Relaxed surfaces of AuBe2 (P63/mmc)

Miller indices refer to the conventional cell with roughly a = 4.5 Å, c = 7.4 Å. A slab's termination, or an adsorbate's site, needn't be the most stable one. Unless it was free, the lattice is the bulk crystal's, which may come from another functional.

A (0001) slab (16 Au and 32 Be atoms), relaxed in r2SCAN with the first 20 atoms held:
48
Lattice="4.5721 0 0 0 7.919 0 0 0 28.724" pbc="T T F"
Au 2.286 1.32 11.546
Au 0 5.279 11.546
Be 0 1.29 12.954
Be 1.169 3.315 12.954
Be 3.403 3.315 12.954
Be 2.286 5.249 12.954
Be 1.117 7.274 12.954
Be 3.455 7.274 12.954
Au 2.286 1.32 14.362
Au 0 5.279 14.362
Be 0 0 14.767
Be 2.286 3.96 14.767
Au 0 2.64 15.172
Au 2.286 6.599 15.172
Be 1.117 0.645 16.58
Be 3.455 0.645 16.58
Be 2.286 2.67 16.58
Be 1.169 4.604 16.58
Be 3.403 4.604 16.58
Be 0 6.629 16.58
Be 2.286 4.494 7.42
Au 0 5.275 7.434
Be 0 7.762 7.457
Au 2.286 6.926 7.833
Au 0 2.438 8.005
Be 1.127 0.674 9.209
Be 3.445 0.674 9.209
Be 2.286 2.668 9.16
Be 1.159 4.544 9.379
Be 3.413 4.544 9.379
Be 0 6.637 9.392
Au 2.286 6.584 10.736
Au 0 2.654 10.815
Be 0 0.063 11.078
Be 2.286 3.884 11.106
Au 0 2.896 18.042
Au 2.286 6.393 17.984
Be 0 0.036 18.493
Au 2.286 1.254 18.504
Be 2.286 3.971 18.495
Au 0 5.348 19.628
Be 2.286 5.353 20.245
Be 1.145 3.276 20.292
Be 3.427 3.276 20.292
Be 1.165 7.332 20.31
Be 3.407 7.332 20.31
Be 0 1.35 20.372
Au 2.286 1.348 21.248

A (0001) slab (8 Au and 16 Be atoms), relaxed in r2SCAN with the first 8 atoms held:
24
Lattice="4.5721 0 0 -2.286 3.9595 0 0 0 27.316" pbc="T T F"
Au 0 2.64 12.144
Be 0 0 12.549
Au 2.286 1.32 12.954
Be 0 1.29 14.362
Be -1.169 3.315 14.362
Be 1.169 3.315 14.362
Au 2.286 1.32 15.77
Be 0 0 16.175
Be 0 1.394 7.126
Be -1.079 3.263 7.126
Be 1.079 3.263 7.126
Au 2.286 1.32 8.117
Be 0 0 8.795
Au 0 2.64 9.411
Be 1.125 0.649 10.688
Be 3.447 0.649 10.688
Be 2.286 2.661 10.688
Au 0 2.64 16.5
Be 1.104 0.637 17.989
Be 3.468 0.637 17.989
Be 2.286 2.685 17.989
Au 0 2.64 19.323
Be 0 0 19.909
Au 2.286 1.32 20.004

A (10-10) slab (24 Au and 48 Be atoms), relaxed in r2SCAN with the first 30 atoms held:
72
Lattice="4.5721 0 0 0 14.504 0 0 0 26.1285" pbc="T T F"
Au 2.286 4.031 11.07
Be 0 5.439 11.1
Au 2.286 6.847 11.07
Au 2.286 11.283 11.07
Be 0 12.691 11.1
Au 2.286 14.099 11.07
Be 1.117 1.813 11.744
Be 3.455 1.813 11.744
Be 1.117 9.065 11.744
Be 3.455 9.065 11.744
Be 0 0 12.389
Be 0 3.626 12.389
Be 0 7.252 12.389
Be 0 10.878 12.389
Be 1.117 5.439 13.034
Be 3.455 5.439 13.034
Be 1.117 12.691 13.034
Be 3.455 12.691 13.034
Au 2.286 0.405 13.709
Be 0 1.813 13.679
Au 2.286 3.221 13.709
Au 2.286 7.657 13.709
Be 0 9.065 13.679
Au 2.286 10.473 13.709
Au 0 4.031 15.029
Au 0 6.847 15.029
Au 0 11.283 15.029
Au 0 14.099 15.029
Be 2.286 5.439 15.059
Be 2.286 12.691 15.059
Be 2.286 5.439 7.188
Au 0 4.037 7.378
Au 0 6.841 7.378
Be 1.105 1.923 7.879
Be 3.467 1.923 7.879
Be 1.105 8.955 7.879
Be 3.467 8.955 7.879
Be 2.286 3.64 8.278
Be 2.286 7.238 8.278
Be 2.286 10.915 8.494
Be 2.286 14.467 8.494
Be 1.161 5.439 9.112
Be 3.411 5.439 9.112
Be 1.2 12.691 9.114
Be 3.372 12.691 9.114
Au 0 0.209 9.158
Au 0 10.669 9.158
Be 2.286 1.852 9.751
Be 2.286 9.026 9.751
Au 0 2.942 9.955
Au 0 7.936 9.955
Be 1.16 1.874 15.764
Be 3.412 1.874 15.764
Be 1.16 9.004 15.764
Be 3.412 9.004 15.764
Be 2.286 0.049 16.331
Be 2.286 10.829 16.331
Be 2.286 3.667 16.615
Be 2.286 7.211 16.615
Be 1.122 12.691 16.953
Be 3.451 12.691 16.953
Be 1.091 5.439 17.14
Be 3.481 5.439 17.14
Au 0 0.547 17.643
Au 0 10.331 17.643
Be 2.286 1.77 17.74
Au 0 3.316 17.665
Au 0 7.562 17.665
Be 2.286 9.107 17.74
Au 2.286 11.343 18.768
Au 2.286 14.039 18.768
Be 0 12.691 18.901

A (20-21) slab (24 Au and 48 Be atoms), relaxed in r2SCAN with the first 26 atoms held:
72
Lattice="4.5721 0 0 2.286 15.0347 0 0 0 25.2543" pbc="T T F"
Au 4.572 5.91 10.505
Be 2.286 2.455 10.93
Au 2.286 14.035 11.355
Be 2.286 0.367 11.697
Be 3.403 7.872 11.74
Be 5.741 7.872 11.74
Au 4.572 10.189 11.673
Be 2.286 5.953 11.885
Be 1.169 4.034 12.029
Be 3.403 4.034 12.029
Au 4.572 1.717 12.096
Be 2.286 11.54 12.073
Au 4.572 12.906 12.415
Be 2.286 9.451 12.84
Au 4.572 5.996 13.265
Au 2.286 2.151 13.583
Be 2.286 7.362 13.606
Be 3.403 14.868 13.65
Be 5.741 14.868 13.65
Be 2.286 12.949 13.795
Be 3.403 11.03 13.939
Be 5.741 11.03 13.939
Be 4.572 3.501 13.983
Au 4.572 8.713 14.006
Au 2.286 4.867 14.325
Be 4.572 1.412 14.749
Be 4.572 3.377 7.309
Au 2.286 0.196 7.827
Be 4.572 1.15 7.832
Au 2.286 2.972 7.928
Be 3.392 8.933 8.041
Be 5.752 8.933 8.041
Au 2.286 11.092 8.02
Be 1.097 5.002 8.176
Be 3.475 5.002 8.176
Be 4.572 6.888 8.167
Be 4.572 12.716 8.219
Au 2.286 13.82 8.548
Be 4.572 10.582 8.701
Au 2.286 6.953 8.835
Au 4.572 3.112 9.754
Be 4.572 8.438 9.834
Be 1.139 0.85 9.868
Be 3.433 0.85 9.868
Be 4.572 13.947 10.014
Be 2.286 4.545 10.099
Be 3.453 12.047 10.075
Be 5.692 12.047 10.075
Au 2.286 9.445 10.29
Au 4.572 12.824 15.208
Au 2.286 9.474 15.401
Be 1.122 6.865 15.599
Be 3.45 6.865 15.599
Be 2.286 14.34 15.595
Be 4.572 4.961 15.69
Au 2.286 0.594 15.841
Be 1.149 2.996 15.832
Be 3.423 2.996 15.832
Be 4.572 10.505 15.894
Be 4.572 8.374 16.94
Au 2.286 11.994 16.935
Au 2.286 5.084 17.117
Au 4.572 1.046 17.396
Be 4.572 6.219 17.468
Be 3.497 14.034 17.539
Be 5.647 14.034 17.539
Be 4.572 12.165 17.617
Be 2.286 2.464 17.744
Au 2.286 7.807 17.656
Be 3.384 9.991 17.658
Be 5.76 9.991 17.658
Au 4.572 3.722 17.87

A (10-11) slab (24 Au and 48 Be atoms), relaxed in r2SCAN with the first 26 atoms held:
72
Lattice="8.5729 0 0 -2.4383 8.813 0 0 0 24.6458" pbc="T T F"
Au 0.286 0.079 10.585
Au -0.933 4.486 10.585
Be 2.163 1.811 11.056
Be 1.567 3.964 11.056
Be 0.943 6.218 11.056
Be 0.348 8.371 11.056
Be 3.696 3.395 11.359
Be 2.477 7.801 11.359
Be 6.449 0.571 11.661
Be 5.826 2.825 11.661
Be 5.23 4.978 11.661
Be 4.606 7.231 11.661
Au -0.248 2.303 12.132
Au -1.467 6.71 12.132
Au 4.039 1.117 12.711
Au 2.82 5.524 12.711
Be 1.539 0.426 12.833
Be 0.32 4.832 12.833
Be 6.764 4.243 13.096
Be 5.544 8.65 13.096
Be 4.634 3.654 13.359
Be 3.415 8.061 13.359
Au 2.134 2.962 13.481
Au 0.915 7.369 13.481
Au 6.421 1.777 14.061
Au 5.202 6.183 14.061
Au 0.254 7.197 7.549
Be 4.414 0.121 7.634
Be 2.613 6.563 7.631
Be 3.91 2.171 7.704
Be 3.231 4.553 7.697
Be 5.965 1.624 7.837
Be 4.727 6.075 7.813
Be -1.452 5.533 8.226
Be -2.058 7.725 8.24
Be -0.265 1.06 8.298
Be -0.9 3.364 8.284
Au 5.389 3.873 8.459
Au 4.187 8.26 8.54
Au 2.124 0.904 8.569
Au 1.056 4.737 8.575
Be 2.77 3.144 9.308
Be 1.619 7.562 9.384
Be 0.636 2.553 9.556
Be -0.654 6.922 9.726
Be 5.789 6.326 9.832
Be 7.049 1.966 9.854
Au 4.737 1.225 10.013
Au 3.441 5.783 10.01
Be -0.244 3.466 14.418
Be 0.333 1.301 14.466
Be -0.825 5.694 14.469
Be -1.519 7.924 14.597
Be 2.542 0.744 14.789
Be 1.348 5.046 14.802
Be 4.653 0.134 15.04
Be 2.828 6.721 15.041
Be 4.055 2.312 15.173
Be 3.461 4.575 15.165
Au 4.86 8.433 15.751
Au 5.637 3.947 16.001
Au 0.166 7.212 16.199
Be 7.84 2.222 16.311
Be 6.549 6.351 16.291
Be 5.683 1.436 16.523
Au 2.19 3.124 16.494
Be 4.339 6.128 16.545
Au -0.256 4.491 16.593
Au 1.063 0.673 16.703
Be 3.437 0.838 16.774
Be 2.089 5.523 16.781
Au 2.613 7.862 17.176

A (10-12) slab (32 Au and 64 Be atoms), relaxed in r2SCAN with the first 34 atoms held:
96
Lattice="9.1441 0 0 0 10.7379 0 0 0 24.9165" pbc="T T F"
Au 0 0.776 10.675
Au 4.572 0.776 10.675
Be 2.286 8.091 10.802
Be 6.858 8.091 10.802
Be 0 4.898 11.268
Be 4.572 4.898 11.268
Be 2.286 10.267 11.268
Be 6.858 10.267 11.268
Be 2.286 1.704 11.734
Be 6.858 1.704 11.734
Au 0 9.02 11.861
Au 4.572 9.02 11.861
Be 1.117 6.598 12.17
Be 3.455 6.598 12.17
Be 5.689 6.598 12.17
Be 8.027 6.598 12.17
Au 2.286 4.198 12.458
Au 6.858 4.198 12.458
Au 0 2.677 12.752
Au 4.572 2.677 12.752
Be 1.169 0.278 13.041
Be 3.403 0.278 13.041
Be 5.741 0.278 13.041
Be 7.975 0.278 13.041
Au 2.286 8.593 13.35
Au 6.858 8.593 13.35
Be 0 5.171 13.476
Be 4.572 5.171 13.476
Be 2.286 1.978 13.942
Be 6.858 1.978 13.942
Be 0 7.347 13.942
Be 4.572 7.347 13.942
Be 0 9.522 14.408
Be 4.572 9.522 14.408
Be 2.286 7.881 6.954
Au 2.286 10.078 7.438
Au 0.019 8.396 7.588
Au 4.553 8.396 7.588
Be 5.726 6.115 7.845
Be 7.99 6.115 7.845
Be 1.148 6.165 7.786
Be 3.424 6.165 7.786
Au 2.286 4.045 8
Be 0.057 0.132 8.134
Be 4.515 0.132 8.134
Au 6.858 3.822 8.157
Be 6.858 7.845 8.46
Be 4.629 2.336 8.566
Be 9.087 2.336 8.566
Au 6.858 1.086 8.909
Be 0.009 4.587 8.959
Be 4.563 4.587 8.959
Au 2.286 1.507 9.088
Be 5.775 9.553 9.447
Be 7.941 9.553 9.447
Be 1.12 9.468 9.521
Be 3.452 9.468 9.521
Au 0.01 7.066 9.949
Au 4.562 7.066 9.949
Au 2.286 5.645 10.19
Au 6.858 5.673 10.187
Be 1.102 3.187 10.36
Be 3.47 3.187 10.36
Be 5.71 3.172 10.352
Be 8.006 3.172 10.352
Au 2.286 6.05 14.512
Au 6.858 6.055 14.58
Be 1.155 3.746 14.828
Be 3.417 3.746 14.828
Be 5.753 3.789 14.806
Be 7.963 3.789 14.806
Au 0.388 1.012 15.065
Au 4.184 1.012 15.065
Au 6.858 0.087 15.174
Be 1.104 8.077 15.715
Be 3.468 8.077 15.715
Be 5.642 8.039 15.785
Be 8.074 8.039 15.785
Be 2.286 2.371 16.185
Be 6.858 2.395 16.213
Au 0.031 5.848 16.324
Au 4.541 5.848 16.324
Be 2.286 4.554 16.629
Be 6.858 4.535 16.694
Be 4.578 9.832 16.7
Be 9.138 9.832 16.7
Au 4.641 3.071 16.906
Au 9.075 3.071 16.906
Be 2.286 6.739 16.937
Be 6.858 6.725 17.019
Au 2.286 9.453 17.212
Be 1.16 0.839 17.341
Be 3.412 0.839 17.341
Be 5.713 0.856 17.288
Be 8.003 0.856 17.288
Au 6.858 9.265 17.394

A (11-20) slab (20 Au and 40 Be atoms), relaxed in r2SCAN with the first 16 atoms held:
60
Lattice="7.252 0 0 0 7.919 0 0 0 25.7021" pbc="T T F"
Be 5.439 0.645 11.734
Be 1.813 3.315 11.682
Be 5.439 4.604 11.682
Be 1.813 7.274 11.734
Be 0 0 12.851
Be 3.626 0 12.851
Be 1.813 1.29 12.851
Au 4.031 2.64 12.851
Au 6.847 2.64 12.851
Au 0.405 5.279 12.851
Au 3.221 5.279 12.851
Be 5.439 6.629 12.851
Be 5.439 0.645 13.968
Be 1.813 3.315 14.02
Be 5.439 4.604 14.02
Be 1.813 7.274 13.968
Be 5.439 4.49 7.333
Be 1.813 7.176 7.333
Be 1.813 3.654 7.812
Au 0.303 5.54 7.84
Au 3.323 5.54 7.84
Be 5.439 6.638 8.233
Be 3.643 0.106 8.261
Be 7.235 0.106 8.261
Be 1.813 1.426 8.325
Au 3.954 2.719 8.289
Au 6.924 2.719 8.289
Be 5.439 0.75 9.346
Be 5.439 4.582 9.491
Be 1.813 7.369 9.52
Be 0.079 3.901 10.48
Be 3.547 3.901 10.48
Au 4.012 6.466 10.478
Au 6.866 6.466 10.478
Au 0.38 1.244 10.589
Au 3.246 1.244 10.589
Be 5.439 2.651 10.576
Be 1.813 5.276 10.613
Au 0.38 1.244 15.113
Au 3.246 1.244 15.113
Be 5.439 2.651 15.126
Be 1.813 5.276 15.089
Be 0.079 3.901 15.222
Be 3.547 3.901 15.222
Au 4.012 6.466 15.224
Au 6.866 6.466 15.224
Be 5.439 4.582 16.211
Be 1.813 7.369 16.183
Be 5.439 0.75 16.356
Be 3.643 0.106 17.442
Be 7.235 0.106 17.442
Be 1.813 1.426 17.377
Au 3.954 2.719 17.413
Au 6.924 2.719 17.413
Be 5.439 6.638 17.469
Be 1.813 3.654 17.89
Au 0.303 5.54 17.862
Au 3.323 5.54 17.862
Be 5.439 4.49 18.369
Be 1.813 7.176 18.369

A (11-23) slab (28 Au and 56 Be atoms), relaxed in r2SCAN with the first 31 atoms held:
84
Lattice="7.919 0 0 3.9595 9.9812 0 0 0 25.8278" pbc="T T F"
Be 3.96 3.698 10.847
Au 6.599 3.993 11.125
Be 8.564 5.819 11.243
Be 1.29 0.81 11.262
Be 4.604 5.783 11.281
Au 10.559 7.609 11.399
Be 7.919 7.904 11.678
Au 5.279 8.198 11.956
Be 3.315 0.007 12.112
Be 7.274 0.043 12.074
Be 2.67 5.016 12.093
Au 5.279 1.833 12.23
Be 7.919 2.128 12.508
Au 2.64 2.422 12.786
Be 4.604 4.248 12.904
Be 8.564 4.212 12.942
Be 9.209 9.221 12.923
Au 6.599 6.039 13.06
Be 3.96 6.333 13.339
Au 9.239 6.627 13.617
Be 7.274 8.453 13.735
Be 6.629 3.445 13.754
Be 11.234 8.418 13.773
Au 1.32 0.263 13.891
Be 3.96 0.557 14.169
Au 6.599 0.851 14.447
Be 4.604 2.642 14.603
Be 8.564 2.677 14.565
Be 5.249 7.65 14.584
Au 2.64 4.468 14.721
Be 7.919 4.762 14.999
Be 7.272 5.157 7.257
Be 6.631 9.638 7.309
Au 9.133 6.572 7.56
Be 4.059 6.61 7.694
Au 6.382 7.333 7.753
Be 8.63 8.936 7.84
Be 9.311 3.999 7.962
Be 4.587 8.949 7.979
Au 1.579 1.637 8.138
Au 6.719 0.712 8.295
Be 4.043 0.971 8.272
Be 7.323 3.063 8.557
Au 5.473 4.751 8.617
Be 3.353 3.143 8.746
Be 10.606 8.13 8.72
Be 7.931 5.126 9.257
Be 5.293 2.41 9.496
Au 2.896 5.457 9.47
Be 4.631 7.391 9.647
Be 8.501 7.422 9.628
Au 6.416 9.372 9.758
Be 3.929 9.448 10.022
Be 3.35 1.599 10.377
Be 6.604 6.527 10.437
Au 9.094 9.714 10.369
Be 7.257 1.632 10.451
Au 9.239 3.369 10.529
Au 5.3 4.95 15.239
Be 2.636 1.93 15.351
Be 3.328 6.819 15.444
Be 7.261 6.877 15.426
Au 9.069 8.742 15.385
Be 3.946 8.953 15.891
Be 0.65 1.071 16.173
Be 4.507 1.068 16.192
Au 6.47 9.11 16.273
Au 6.977 3.033 16.414
Be 9.213 6.144 16.356
Be 3.895 3.356 16.575
Be 7.246 5.401 17.078
Be 6.67 0.352 17.175
Be 3.338 5.465 17.385
Au 5.305 6.832 17.437
Au 9.364 4.032 17.479
Be 7.876 7.532 17.47
Au 10.465 7.877 17.602
Be 5.322 4.491 17.838
Be 4.658 9.565 17.831
Be 8.624 9.587 17.841
Au 2.421 1.413 17.867
Au 5.202 1.94 18.235
Be 8.031 1.885 18.156
Be 3.393 3.432 18.618

A (21-30) slab (28 Au and 56 Be atoms), relaxed in r2SCAN with the first 31 atoms held:
84
Lattice="7.252 0 0 0 12.0965 0 0 0 24.6959" pbc="T T F"
Be 0 5.184 10.602
Be 3.626 5.184 10.602
Be 5.439 3.918 10.846
Be 5.439 9.927 10.88
Au 0.405 2.592 11.101
Au 3.221 2.592 11.101
Be 1.813 8.66 11.123
Au 4.031 0 11.6
Au 6.847 0 11.6
Be 5.439 6.029 11.577
Be 1.813 4.762 11.821
Be 1.813 10.771 11.855
Be 0 9.504 12.099
Be 3.626 9.504 12.099
Be 5.439 8.238 12.342
Be 5.439 2.15 12.376
Be 1.813 0.884 12.62
Au 0.405 6.912 12.597
Au 3.221 6.912 12.597
Au 4.031 4.32 13.096
Au 6.847 4.32 13.096
Be 5.439 10.349 13.074
Be 1.813 9.082 13.317
Be 1.813 2.995 13.351
Be 0 1.728 13.595
Be 3.626 1.728 13.595
Be 5.439 0.461 13.839
Be 5.439 6.47 13.873
Be 1.813 5.204 14.117
Au 0.405 11.233 14.094
Au 3.221 11.233 14.094
Be 1.808 4.243 7.588
Be 1.811 9.946 7.627
Au 4.109 11.252 7.555
Be 0.016 8.597 7.711
Au 7.045 11.069 7.73
Be 3.644 8.626 7.845
Be 5.455 1.264 7.932
Be 5.449 7.296 8.11
Be 1.886 12.047 8.162
Au 0.316 6.087 8.294
Au 3.226 6.061 8.266
Au 3.976 3.302 8.429
Au 6.949 3.265 8.41
Be 5.485 9.502 8.648
Be 1.836 2.232 8.796
Be 1.826 8.048 8.804
Be 0.055 0.977 9.018
Be 3.636 0.991 9.049
Be 5.426 5.269 9.042
Be 5.501 11.754 9.462
Be 1.803 4.34 9.726
Au 2.842 10.317 9.789
Be 5.449 1.804 10.069
Au 6.984 8.158 10.13
Au 4.142 7.853 10.18
Be 1.82 0.479 10.362
Be 1.802 6.466 10.436
Be 5.416 2.614 14.491
Au 4.074 8.686 14.519
Au 6.844 8.667 14.501
Be 1.812 1.208 14.73
Be 1.836 7.303 14.87
Be 0.01 6.092 15.014
Be 3.654 5.956 15.216
Be 5.458 4.708 15.334
Be 5.494 10.738 15.258
Au 0.464 3.156 15.585
Be 1.816 9.481 15.669
Au 3.342 3.594 15.829
Be 5.458 6.966 16.164
Au 4.037 0.807 16.292
Be 1.873 11.654 16.326
Be 1.793 5.645 16.359
Be 3.648 10.35 16.522
Au 7.015 0.627 16.573
Be 5.544 2.689 16.696
Be 0.059 10.316 16.712
Be 1.95 1.833 16.844
Be 5.434 9.081 16.839
Au 3.222 7.649 16.907
Au 0.356 7.91 17.026
Au 6.816 5.229 17.186
Be 5.417 11.3 17.349

A (11-22) slab (24 Au and 48 Be atoms), relaxed in r2SCAN with the first 26 atoms held:
72
Lattice="7.919 0 0 0 8.5729 0 0 0 25.8228" pbc="T T F"
Be 1.29 2.163 10.978
Be 2.67 6.449 10.978
Au 5.279 3.354 11.728
Au 6.599 7.64 11.728
Be 7.274 1.567 11.923
Be 0 3.696 11.944
Be 4.604 5.853 11.923
Be 3.96 7.983 11.944
Be 3.315 1.539 11.966
Be 0.645 5.826 11.966
Au 2.64 4.039 12.16
Au 1.32 8.325 12.16
Be 5.249 0.943 12.911
Be 6.629 5.23 12.911
Au 1.32 2.134 13.662
Au 2.64 6.421 13.662
Be 3.315 0.348 13.856
Be 7.274 0.32 13.9
Be 3.96 2.477 13.878
Be 0.645 4.634 13.856
Be 4.604 4.606 13.9
Be 0 6.764 13.878
Au 6.599 2.82 14.094
Au 5.279 7.106 14.094
Be 2.67 4.011 14.845
Be 1.29 8.297 14.845
Be 1.228 4.531 7.327
Au 6.365 1.474 8.022
Be 7.189 3.912 7.956
Be 7.799 6.014 7.995
Au 2.391 6.464 7.968
Be 3.867 1.763 8.086
Be 3.207 3.994 8.101
Au 5.191 5.846 8.07
Be 4.554 8.2 8.069
Be 0.726 8.273 8.059
Au 1.269 2.333 8.184
Be 6.606 7.712 8.847
Be 5.187 3.392 8.893
Au 2.55 0.241 9.586
Be 0.004 0.645 9.888
Au 1.395 4.627 9.874
Be 0.636 7.034 9.92
Be 3.254 2.743 9.968
Be 7.233 2.797 9.979
Be 3.927 4.892 9.983
Be 4.604 7.086 10.031
Au 6.685 5.231 10.302
Au 5.101 0.941 10.409
Au 6.778 5.232 15.414
Au 5.193 0.942 15.521
Be 0.032 1.282 15.84
Be 4.646 3.377 15.844
Be 7.275 7.66 15.792
Au 2.564 1.546 15.949
Be 0.705 3.43 15.855
Be 3.956 5.528 15.935
Be 3.324 7.712 15.903
Au 1.409 5.933 16.237
Be 6.691 2.781 16.93
Be 5.273 7.034 16.976
Au 2.69 3.84 17.639
Be 0.753 2.179 17.722
Be 0.093 4.411 17.737
Be 4.08 0.159 17.828
Au 6.688 0.328 17.753
Au 5.513 4.699 17.801
Be 3.234 6.473 17.763
Be 7.324 6.546 17.754
Be 4.69 2.261 17.867
Au 1.568 8.282 17.855
Be 2.732 1.642 18.496

A (10-13) slab (20 Au and 40 Be atoms), relaxed in r2SCAN with the first 19 atoms held:
60
Lattice="4.5721 0 0 2.286 13.9173 0 0 0 24.3797" pbc="T T F"
Be 3.455 12.033 10.385
Be 5.689 12.033 10.385
Au 2.286 0.552 10.547
Be 4.572 3.935 11.08
Be 2.286 7.158 11.236
Be 4.572 10.382 11.393
Au 2.286 13.765 11.926
Be 1.117 2.284 12.088
Be 3.455 2.284 12.088
Au 2.286 4.694 12.266
Au 4.572 6.243 12.27
Be 4.572 12.427 12.268
Be 3.403 8.653 12.448
Be 5.741 8.653 12.448
Au 2.286 11.09 12.61
Be 2.286 0.556 13.143
Be 4.572 3.779 13.3
Be 2.286 7.002 13.456
Au 4.572 10.385 13.989
Be 2.286 13.507 7.223
Be 2.286 3.13 7.479
Be 4.572 10.953 7.655
Au 4.572 13.288 7.781
Be 2.286 5.3 8.037
Au 4.571 3.673 8.055
Au 4.571 6.517 8.068
Be 3.472 9.158 8.2
Be 5.673 9.159 8.201
Au 2.286 11.461 8.196
Be 1.128 1.431 8.294
Be 3.444 1.431 8.294
Be 2.286 7.352 8.971
Be 2.285 13.743 9.394
Au 2.285 3.338 9.868
Be 1.163 5.63 10.028
Be 3.408 5.629 10.028
Be 4.572 1.886 10.166
Au 4.573 8.121 10.303
Au 2.286 9.651 10.308
Au 4.573 1.39 14.165
Be 3.453 12.818 14.184
Be 5.69 12.817 14.184
Au 2.287 2.85 14.275
Be 2.286 9.189 14.406
Be 1.117 5.364 14.501
Be 3.455 5.364 14.501
Au 4.573 7.652 14.642
Be 2.287 11.246 15.443
Be 4.571 3.742 15.612
Be 2.285 0.278 15.734
Be 3.458 9.566 16.289
Be 5.687 9.566 16.289
Au 4.571 11.811 16.33
Au 2.285 13.613 16.309
Be 1.135 2.026 16.384
Be 3.438 2.022 16.384
Au 2.285 4.478 16.5
Be 4.57 5.81 16.466
Au 2.287 7.316 16.452
Be 4.572 7.915 17.081
